Relaxed surfaces of PtAg2 (P-3m1)

Miller indices refer to the conventional cell with roughly a = 2.8 Å, c = 7.0 Å. A slab's termination, or an adsorbate's site, needn't be the most stable one. Unless it was free, the lattice is the bulk crystal's, which may come from another functional.

A (0001) slab (4 Ag and 2 Pt atoms), relaxed in RPBE:
6
Lattice="2.8725 0 0 -1.4363 2.4877 0 0 0 26.4705" pbc="T T F"
Ag 1.436 0.829 7.198
Pt 0 0 9.608
Ag 0 1.658 12.002
Ag 1.436 0.829 14.469
Pt 0 0 16.863
Ag 0 1.658 19.272

A (0001) slab with S added as an adsorbate (28 Ag, 14 Pt and 1 S atoms), relaxed in RPBE with the first 21 atoms held:
43
Lattice="-1.4363 7.4631 0 -7.1814 2.4877 0 0 0 26.4705" pbc="T T F"
Ag -1.436 0.829 5.948
Ag -5.745 3.317 5.948
Ag -2.873 3.317 5.948
Ag -7.181 5.805 5.948
Ag -4.309 5.805 5.948
Ag -1.436 5.805 5.948
Ag -5.745 8.292 5.948
Pt 0 0 8.358
Pt -4.309 2.488 8.358
Pt -1.436 2.488 8.358
Pt -5.745 4.975 8.358
Pt -2.873 4.975 8.358
Pt -7.181 7.463 8.358
Pt -4.309 7.463 8.358
Ag -2.873 1.658 10.752
Ag -7.181 4.146 10.752
Ag -4.309 4.146 10.752
Ag -1.436 4.146 10.752
Ag -5.745 6.634 10.752
Ag -2.873 6.634 10.752
Ag -7.181 9.122 10.752
Ag -1.436 0.829 13.192
Ag -5.74 3.32 13.225
Ag -2.878 3.32 13.225
Ag -7.173 5.806 13.22
Ag -4.309 5.798 13.225
Ag -1.439 5.797 13.22
Ag -5.75 8.299 13.22
Pt -0.01 0.005 15.589
Pt -1.435 2.476 15.589
Pt -7.181 7.463 15.621
Pt -4.299 7.47 15.589
Pt -4.298 2.489 15.65
Pt -5.75 4.965 15.65
Pt -2.879 4.985 15.65
Ag -2.923 1.686 18.032
Ag -4.309 4.146 18.046
Ag -1.421 4.129 18.003
Ag -7.132 4.176 18.032
Ag -2.872 6.577 18.032
Ag -5.738 6.656 18.003
Ag -7.204 9.117 18.003
S -1.436 0.829 19.799

A (0001) slab with S added as an adsorbate (28 Ag, 14 Pt and 1 S atoms), relaxed in RPBE with the first 21 atoms held:
43
Lattice="-1.4363 7.4631 0 -7.1814 2.4877 0 0 0 26.4705" pbc="T T F"
Ag -1.436 0.829 5.948
Ag -5.745 3.317 5.948
Ag -2.873 3.317 5.948
Ag -7.181 5.805 5.948
Ag -4.309 5.805 5.948
Ag -1.436 5.805 5.948
Ag -5.745 8.292 5.948
Pt 0 0 8.358
Pt -4.309 2.488 8.358
Pt -1.436 2.488 8.358
Pt -5.745 4.975 8.358
Pt -2.873 4.975 8.358
Pt -7.181 7.463 8.358
Pt -4.309 7.463 8.358
Ag -2.873 1.658 10.752
Ag -7.181 4.146 10.752
Ag -4.309 4.146 10.752
Ag -1.436 4.146 10.752
Ag -5.745 6.634 10.752
Ag -2.873 6.634 10.752
Ag -7.181 9.122 10.752
Ag -1.442 0.834 13.219
Ag -5.738 3.319 13.219
Ag -2.873 3.317 13.22
Ag -7.182 5.804 13.218
Ag -4.308 5.804 13.218
Ag -1.438 5.797 13.219
Ag -5.745 8.293 13.218
Pt 0 0 15.58
Pt -4.307 2.477 15.628
Pt -1.428 2.495 15.628
Pt -5.754 4.973 15.625
Pt -2.883 4.979 15.628
Pt -7.179 7.472 15.625
Pt -4.303 7.456 15.625
Ag -2.868 1.664 18.018
Ag -4.306 4.139 18.018
Ag -1.443 4.148 18.018
Ag -5.745 6.634 17.994
Ag -7.184 4.178 18.051
Ag -2.899 6.615 18.051
Ag -7.152 9.108 18.051
S 0 0 19.854

A (01-11) slab (8 Ag and 4 Pt atoms), relaxed in RPBE:
12
Lattice="2.8725 0 0 -1.4363 7.6799 0 0 0 21.4734" pbc="T T F"
Ag 1.436 2.54 6.994
Ag 0 5.237 7.066
Pt 0 0.08 7.42
Ag 0 3.358 9.418
Pt 1.436 0.827 9.64
Ag 1.436 5.93 9.602
Pt 0 1.591 11.834
Ag 1.436 4.168 11.871
Ag 0 6.739 12.055
Pt 1.436 2.337 14.053
Ag 0 4.86 14.407
Ag 1.436 7.558 14.479

A (01-11) slab with S added as an adsorbate (24 Ag, 12 Pt and 1 S atoms), relaxed in RPBE with the first 18 atoms held:
37
Lattice="8.6176 0 0 -4.3088 7.6799 0 0 0 21.4734" pbc="T T F"
Ag 1.436 2.54 5.744
Ag 4.309 2.54 5.744
Ag 7.181 2.54 5.744
Ag -2.873 5.237 5.816
Ag 0 5.237 5.816
Ag 2.873 5.237 5.816
Pt 0 0.08 6.17
Pt 2.873 0.08 6.17
Pt 5.745 0.08 6.17
Ag 0 3.358 8.168
Ag 2.873 3.358 8.168
Ag 5.745 3.358 8.168
Pt 1.436 0.827 8.39
Pt 4.309 0.827 8.39
Pt 7.181 0.827 8.39
Ag -1.436 5.93 8.352
Ag 1.436 5.93 8.352
Ag 4.309 5.93 8.352
Pt 0 1.62 10.587
Pt 2.833 1.632 10.598
Pt 5.785 1.632 10.598
Ag -1.424 4.193 10.644
Ag 1.424 4.193 10.644
Ag 4.309 4.187 10.6
Ag -2.869 6.762 10.792
Ag 0 6.788 10.793
Ag 2.869 6.762 10.792
Pt 4.309 2.373 12.775
Pt 1.509 2.369 12.867
Pt 7.108 2.369 12.867
Ag 2.889 4.925 13.148
Ag 5.729 4.925 13.148
Ag 0 5.095 13.212
Ag 4.309 7.539 13.218
Ag -1.434 7.601 13.22
Ag 1.434 7.601 13.22
S 0 2.905 14.514
